Relaxed surfaces of RuPr2I2 (P-3m1)

Miller indices refer to the conventional cell with roughly a = 4.2 Å, c = 10.6 Å. A slab's termination, or an adsorbate's site, needn't be the most stable one. Unless it was free, the lattice is the bulk crystal's, which may come from another functional.

A (0001) slab (2 I, 2 Pr and 1 Ru atoms), relaxed in r2SCAN+rVV10:
5
Lattice="4.2266 0 0 -2.1133 3.6603 0 0 0 23.0642" pbc="T T F"
I 0 2.44 7.769
Pr 2.113 1.22 9.935
Ru 0 0 11.532
Pr 0 2.44 13.129
I 2.113 1.22 15.295

A (11-23) slab (14 I, 14 Pr and 7 Ru atoms), relaxed in r2SCAN+rVV10 with the first 15 atoms held:
35
Lattice="7.3207 0 0 3.6603 12.6282 0 0 0 30.2935" pbc="T T F"
Pr 4.88 5.947 12.52
I 6.101 3.017 13.263
Ru 7.321 7.323 13.319
I 8.541 11.629 13.375
Pr 9.761 8.7 14.118
Pr 8.541 4.886 14.348
I 2.44 1.956 15.091
Ru 3.66 6.262 15.147
I 4.88 10.568 15.203
Pr 6.101 7.639 15.946
Pr 4.88 3.825 16.175
I 6.101 0.895 16.918
Ru 7.321 5.201 16.974
I 8.541 9.507 17.03
Pr 2.44 6.578 17.774
I 9.157 8.559 7.841
Pr 5.031 8.233 9.19
I 6.072 5.262 9.297
Ru 7.303 9.723 9.34
I 5.459 11.601 9.692
Pr 9.584 10.538 10.605
Pr 8.466 7.03 10.818
I 2.397 4.068 11.284
Ru 3.63 8.382 11.498
Pr 6.13 9.616 12.372
Pr 1.19 2.909 17.922
Ru 3.69 4.143 18.795
I 4.924 8.457 19.009
Pr 6.175 5.495 19.475
Pr 5.058 1.986 19.689
I 1.862 0.923 20.601
Ru 7.339 2.802 20.954
I 8.569 7.263 20.996
Pr 2.289 4.292 21.104
I 5.484 3.966 22.452
